Relaxed point defects in In2Ti2O7 (C2/m)

Each is one defect in a periodic cell, named by the atoms that it adds and removes. Nearby atoms may have rearranged, and its site needn't be the most stable one. Unless it was free, the lattice is the bulk crystal's, which may come from another functional.

N in place of one O atom (In12NO41Ti12, charge +1), loosely relaxed in r2SCAN:
66
Lattice="1.9456 0 -10.2335 0.9728 -9.0644 -5.1168 -9.7398 -4.5322 -0.0071" pbc="T T T"
O -2.194 -10.658 -14.268
O -0.158 -9.041 -13.995
O -6.365 -12.299 -13.934
Ti -2.291 -9.084 -13.312
N -7.234 -13.134 -13.168
O -4.036 -9.103 -12.832
Ti 0.805 -8.941 -12.372
Ti -5.76 -9.072 -12.296
O -1.443 -9.059 -11.644
O 1.789 -4.543 -11.638
O -5.845 -7.491 -11.361
O -5.809 -10.594 -11.268
O 0.625 -7.437 -11.334
O -2.589 -6.062 -11.25
In -7.764 -7.409 -10.252
In -4.534 -6.266 -10.264
In -4.524 -11.888 -10.199
In -7.764 -10.789 -10.245
In -1.284 -7.36 -10.224
In -1.223 -1.702 -10.23
O -6.46 -12.059 -9.153
O -3.193 -10.597 -9.215
O 0.038 -6.102 -9.158
O 0.063 -3.007 -9.183
O -3.273 -7.525 -9.137
O -6.39 -6.33 -9.046
O -1.089 -9.062 -8.859
O -7.576 -9.121 -8.797
O -4.601 -4.345 -8.829
Ti -3.33 -9.099 -8.183
Ti -0.068 -4.552 -8.21
Ti -6.461 -4.79 -8.088
O -1.864 -4.527 -7.863
O -8.258 -13.569 -7.672
O -5.045 -9.274 -7.572
Ti -0.256 -9.058 -7.179
Ti -3.519 -4.503 -7.185
Ti -6.776 -9.146 -7.106
O -2.451 -9.088 -6.534
O 0.748 -4.527 -6.516
O -5.746 -4.591 -6.411
O -0.143 -1.418 -6.254
O -6.803 -7.546 -6.212
O -0.39 -7.486 -6.24
O -3.597 -6.061 -6.228
O -3.54 -3.017 -6.157
O -6.912 -10.666 -5.926
In -5.367 -11.851 -5.22
In -2.302 -7.354 -5.166
In -2.208 -1.669 -5.167
In -8.741 -7.342 -5.14
In -5.505 -6.278 -5.065
In 0.837 -6.213 -5.124
O -4.194 -7.527 -4.062
O -1.059 -6.01 -4.107
O -0.928 -2.952 -4.118
O -7.433 -6.098 -4.049
O -8.579 -9.08 -3.736
O -5.304 -4.543 -3.694
Ti -7.509 -4.547 -3.063
Ti -1.009 -4.492 -3.091
O -2.716 -4.484 -2.536
Ti -4.43 -4.539 -2.045
O -6.665 -4.523 -1.366
O -4.478 -2.955 -1.109
O -1.243 -1.525 -1.04

N in place of one O atom (In12NO41Ti12, charge +3), loosely relaxed in r2SCAN:
66
Lattice="1.9456 0 -10.2335 0.9728 -9.0644 -5.1168 -9.7398 -4.5322 -0.0071" pbc="T T T"
O -2.135 -10.671 -14.305
O -0.003 -9.072 -14.011
N -6.278 -11.866 -13.278
Ti -2.327 -9.146 -13.321
O -7.169 -12.931 -12.95
O -4.039 -9.233 -12.758
Ti -5.802 -9.118 -12.376
Ti 0.651 -8.913 -12.305
O -5.954 -11.122 -12.059
O -1.394 -9.068 -11.684
O 1.896 -4.676 -11.631
O 0.52 -7.378 -11.355
O -5.814 -7.66 -11.269
O -2.65 -6.075 -11.271
In -4.487 -11.969 -10.279
In -7.774 -7.456 -10.275
In -4.592 -6.249 -10.317
In -1.192 -1.719 -10.297
In -1.379 -7.338 -10.186
In 1.826 -6.285 -10.164
O -6.403 -12.002 -9.364
O -3.338 -10.466 -9.401
O -6.548 -6.095 -9.218
O 0.07 -3.03 -9.232
O -3.348 -7.444 -9.075
O -0.021 -6.145 -9.073
O -1.164 -9.06 -8.869
O -7.582 -9.139 -8.789
O -4.605 -4.31 -8.832
Ti -3.364 -9.063 -8.197
Ti -0.062 -4.539 -8.192
Ti -6.409 -4.681 -8.105
O 1.465 -8.941 -7.851
O -1.853 -4.519 -7.868
O -5.047 -9.283 -7.517
Ti -0.237 -9.084 -7.207
Ti -3.487 -4.561 -7.193
Ti -6.783 -9.159 -7.077
O -2.419 -9.081 -6.56
O 0.74 -4.53 -6.497
O -5.75 -4.707 -6.441
O -0.152 -1.379 -6.256
O -6.815 -7.553 -6.207
O -3.563 -6.082 -6.185
O -3.548 -3.06 -6.174
O -0.259 -7.641 -6.054
O -6.92 -10.675 -5.891
In -5.335 -11.836 -5.264
In -2.259 -7.383 -5.162
In -8.753 -7.291 -5.17
In -2.268 -1.675 -5.152
In -5.484 -6.345 -5.051
In 0.862 -6.198 -5.058
O -4.172 -7.607 -4.058
O -1.062 -5.953 -4.124
O -0.955 -2.952 -4.142
O -7.422 -6.079 -4.043
O -8.547 -8.954 -3.752
O -5.277 -4.552 -3.732
Ti -7.508 -4.49 -3.15
Ti -1.025 -4.473 -3.082
O -2.685 -4.499 -2.441
Ti -4.438 -4.552 -2.066
O -6.707 -4.506 -1.426
O -4.485 -2.941 -1.184
O -1.217 -1.612 -1.181

N in place of one O atom (In12NO41Ti12, charge +2, atomic moments summing to 0.7 μB), loosely relaxed in r2SCAN:
66
Lattice="1.9456 0 -10.2335 0.9728 -9.0644 -5.1168 -9.7398 -4.5322 -0.0071" pbc="T T T"
O -2.191 -10.657 -14.278
N -6.43 -12.375 -13.982
O -0.081 -9.049 -14.015
Ti -2.332 -9.098 -13.331
O 2.51 -8.604 -13.207
O -4.029 -9.112 -12.777
Ti -5.785 -9.091 -12.287
Ti 0.62 -8.982 -12.307
O -1.372 -9.062 -11.677
O 1.794 -4.563 -11.631
O -5.828 -10.641 -11.302
O -5.859 -7.515 -11.342
O 0.692 -7.478 -11.325
O -2.576 -6.107 -11.289
In -7.776 -7.409 -10.266
In -4.522 -6.299 -10.299
In -1.221 -1.714 -10.258
In -4.532 -11.888 -10.182
In -7.745 -10.781 -10.209
In -1.283 -7.338 -10.19
O -3.211 -10.58 -9.218
O 0.054 -6.084 -9.179
O 0.067 -2.988 -9.179
O -6.444 -12.046 -9.121
O -3.27 -7.499 -9.121
O -6.407 -6.316 -9.048
O -1.083 -9.057 -8.883
O -7.579 -9.102 -8.786
O -4.579 -4.348 -8.809
Ti -3.346 -9.085 -8.178
Ti -0.037 -4.536 -8.211
Ti -6.367 -4.795 -8.106
O -1.832 -4.526 -7.851
O -8.257 -13.544 -7.655
O -5.049 -9.253 -7.564
Ti -0.261 -9.043 -7.19
Ti -3.473 -4.491 -7.18
Ti -6.778 -9.133 -7.089
O -2.453 -9.09 -6.542
O 0.752 -4.515 -6.509
O -5.834 -4.581 -6.393
O -0.421 -7.457 -6.28
O -0.139 -1.444 -6.264
O -6.809 -7.539 -6.192
O -3.623 -6.034 -6.22
O -3.555 -3.005 -6.154
O -6.915 -10.659 -5.924
In -5.371 -11.845 -5.241
In -2.316 -7.35 -5.193
In -8.732 -7.349 -5.115
In -5.518 -6.275 -5.054
In 0.812 -6.203 -5.139
In -2.237 -1.69 -5.122
O -4.2 -7.572 -4.101
O -1.094 -6.007 -4.108
O -0.921 -2.955 -4.115
O -7.439 -6.095 -4.027
O -8.58 -9.087 -3.726
O -5.292 -4.55 -3.692
Ti -1.013 -4.499 -3.086
Ti -7.512 -4.544 -3.046
O -2.709 -4.457 -2.51
Ti -4.426 -4.55 -2.045
O -6.658 -4.543 -1.347
O -4.487 -2.961 -1.112
O -1.239 -1.507 -1.042

One interstitial Cl atom (ClIn12O42Ti12, charge -1), loosely relaxed in r2SCAN:
67
Lattice="1.9456 0 -10.2335 0.9728 -9.0644 -5.1168 -9.7398 -4.5322 -0.0071" pbc="T T T"
O -5.533 -12.115 -14.367
O -2.311 -10.588 -14.338
O -0.209 -9.053 -13.901
Ti -2.357 -9.062 -13.303
O -4.09 -9.021 -12.787
Ti -5.834 -9.031 -12.311
Ti 0.69 -9.031 -12.25
O 1.756 -4.536 -11.692
O -1.523 -9.079 -11.617
O -5.868 -10.587 -11.335
O -5.921 -7.452 -11.348
O 0.604 -7.485 -11.298
O -2.683 -6.159 -11.298
In -4.58 -11.873 -10.266
In 1.934 -6.203 -10.276
In 1.924 -2.72 -10.259
In -1.325 -7.381 -10.211
In -4.575 -6.255 -10.221
In -1.313 -1.673 -10.202
O 0 -3 -9.266
O -6.517 -12.043 -9.221
O -3.292 -10.582 -9.213
O -0.016 -6.032 -9.239
O -3.273 -7.5 -9.121
O -6.399 -6.194 -9.036
O -7.574 -9.037 -8.902
O -4.348 -4.523 -8.856
O -1.149 -9.025 -8.828
Ti -3.269 -9.063 -8.18
Ti -6.586 -4.573 -8.211
Ti -0.078 -4.527 -8.229
O 1.415 -9.021 -7.723
O -1.792 -4.457 -7.699
O -4.998 -9.088 -7.631
O -8.284 -4.553 -7.609
Ti -6.751 -9.065 -7.211
Ti -3.521 -4.49 -7.169
Ti -0.262 -8.983 -7.013
O 0.834 -4.544 -6.591
O -2.446 -9.052 -6.456
O -5.722 -4.524 -6.537
O -0.45 -7.262 -6.39
O -6.825 -10.631 -6.23
O -6.822 -7.535 -6.187
O -3.639 -2.918 -6.24
O -3.569 -6.012 -6.134
O -0.328 -1.458 -6.06
In -5.522 -11.915 -5.157
In 0.979 -6.267 -5.17
In 0.956 -2.869 -5.182
In -2.283 -7.327 -5.087
In -5.54 -6.231 -5.135
In -2.28 -1.733 -5.073
O -1.093 -3.468 -4.579
O -4.246 -7.521 -4.074
O -7.51 -6.085 -4.093
O -0.84 -6.301 -3.935
O -8.571 -9.074 -3.776
O -5.376 -4.525 -3.742
Ti -1.094 -4.653 -3.153
Ti -7.575 -4.532 -3.11
O -2.836 -4.942 -2.697
Cl -1.89 -2.348 -2.233
Ti -4.505 -4.623 -2.067
O -6.721 -4.56 -1.426
O -4.52 -3.109 -1.022
O -0.932 -0.786 -0.301

One interstitial Cl atom (ClIn12O42Ti12, charge +1), loosely relaxed in r2SCAN:
67
Lattice="1.9456 0 -10.2335 0.9728 -9.0644 -5.1168 -9.7398 -4.5322 -0.0071" pbc="T T T"
O -5.539 -12.085 -14.33
O -2.273 -10.606 -14.321
O -0.148 -9.061 -13.981
Ti -2.382 -9.051 -13.35
O -4.116 -9.053 -12.867
Ti -5.815 -9.067 -12.281
Ti 0.694 -9.037 -12.294
O -1.523 -9.002 -11.687
O 1.741 -4.635 -11.565
O -5.85 -10.616 -11.319
O -5.89 -7.525 -11.282
O 0.632 -7.495 -11.317
O -2.679 -6.096 -11.325
In -4.538 -11.871 -10.257
In -1.321 -7.291 -10.292
In -7.787 -10.821 -10.198
In -4.57 -6.236 -10.231
In -1.308 -1.697 -10.208
In -7.726 -7.419 -10.126
O 0.03 -3.022 -9.252
O -6.427 -12.012 -9.166
O -3.224 -10.577 -9.205
O -3.257 -7.495 -9.173
O 0.001 -6.086 -9.164
O -6.44 -6.132 -9.091
O -1.11 -8.943 -8.917
O -4.359 -4.522 -8.857
O -7.582 -9.112 -8.798
Ti -3.295 -9.039 -8.203
Ti -6.562 -4.541 -8.184
Ti -0.061 -4.543 -8.188
O 1.457 -8.791 -7.667
O -1.784 -4.468 -7.693
O 1.445 -0.047 -7.674
O -4.99 -9.046 -7.606
Ti -0.279 -8.811 -7.24
Ti -3.516 -4.505 -7.187
Ti -6.728 -9.051 -7.131
O -2.366 -9.081 -6.545
O -5.72 -4.519 -6.514
O 0.78 -4.512 -6.502
O -0.428 -7.279 -6.301
O -3.633 -2.921 -6.266
O -6.841 -7.497 -6.159
O -3.575 -6.03 -6.165
O -6.814 -10.586 -6.147
O -0.371 -1.496 -6.122
In -2.348 -1.631 -5.233
In -5.513 -11.895 -5.129
In -8.745 -10.757 -5.124
In -2.313 -7.348 -5.129
In -5.544 -6.211 -5.123
In 0.962 -2.813 -5.149
O -1.153 -3.199 -4.252
O -4.24 -7.515 -4.102
O -0.895 -6.282 -3.95
O -7.536 -6.04 -4.048
O -8.68 -9.031 -3.708
O -5.338 -4.523 -3.735
Ti -7.529 -4.489 -3.073
Ti -1.038 -4.752 -3.009
O -2.773 -4.761 -2.579
Cl -1.137 -2.243 -2.54
Ti -4.502 -4.55 -2.061
O -6.688 -4.52 -1.4
O -4.497 -2.999 -1.082
O -1.116 -1.292 -0.857

One interstitial Cl atom (ClIn12O42Ti12, atomic moments summing to 0.8 μB), loosely relaxed in r2SCAN:
67
Lattice="1.9456 0 -10.2335 0.9728 -9.0644 -5.1168 -9.7398 -4.5322 -0.0071" pbc="T T T"
O -5.547 -12.124 -14.371
O -2.325 -10.589 -14.324
O -0.209 -9.053 -13.931
Ti -2.376 -9.051 -13.31
O -4.102 -9.016 -12.794
Ti -5.833 -9.049 -12.294
Ti 0.688 -9.037 -12.277
O 1.763 -4.588 -11.663
O -1.524 -9.066 -11.634
O -5.85 -10.596 -11.312
O -5.925 -7.471 -11.331
O 0.616 -7.496 -11.312
O -2.678 -6.128 -11.313
In -4.557 -11.876 -10.254
In -1.328 -7.35 -10.26
In 1.941 -6.242 -10.251
In -7.781 -7.349 -10.206
In -4.573 -6.257 -10.231
In -1.347 -1.684 -10.183
O -0.001 -3.024 -9.275
O -6.49 -12.045 -9.201
O -3.232 -10.619 -9.178
O -3.268 -7.524 -9.163
O -0.012 -6.072 -9.21
O -6.422 -6.181 -9.06
O -7.589 -9.078 -8.865
O -1.13 -9.005 -8.87
O -4.361 -4.533 -8.857
Ti -3.293 -9.07 -8.188
Ti -6.571 -4.57 -8.198
Ti -0.079 -4.544 -8.221
O 1.424 -8.965 -7.703
O -1.796 -4.471 -7.701
O 1.44 -0.036 -7.681
O -5.012 -9.093 -7.648
Ti -6.756 -9.069 -7.181
Ti -0.283 -8.899 -7.163
Ti -3.524 -4.499 -7.179
O 0.807 -4.539 -6.563
O -2.433 -9.058 -6.491
O -5.732 -4.527 -6.522
O -0.433 -7.283 -6.361
O -3.648 -2.918 -6.263
O -6.83 -10.625 -6.204
O -6.834 -7.534 -6.176
O -3.583 -6.025 -6.153
O -0.336 -1.48 -6.11
In -8.756 -10.779 -5.157
In 0.944 -2.857 -5.163
In -5.529 -11.913 -5.147
In -2.31 -7.335 -5.106
In -5.55 -6.23 -5.13
In -2.289 -1.725 -5.141
O -1.108 -3.384 -4.474
O -4.25 -7.511 -4.074
O -7.522 -6.076 -4.08
O -0.872 -6.292 -3.961
O -8.598 -9.075 -3.754
O -5.368 -4.529 -3.736
Ti -1.059 -4.675 -3.127
Ti -7.549 -4.528 -3.099
O -2.803 -4.821 -2.644
Ti -4.503 -4.585 -2.063
Cl -1.695 -2.279 -2.135
O -6.712 -4.551 -1.417
O -4.528 -3.058 -1.043
O -1.034 -0.891 -0.393
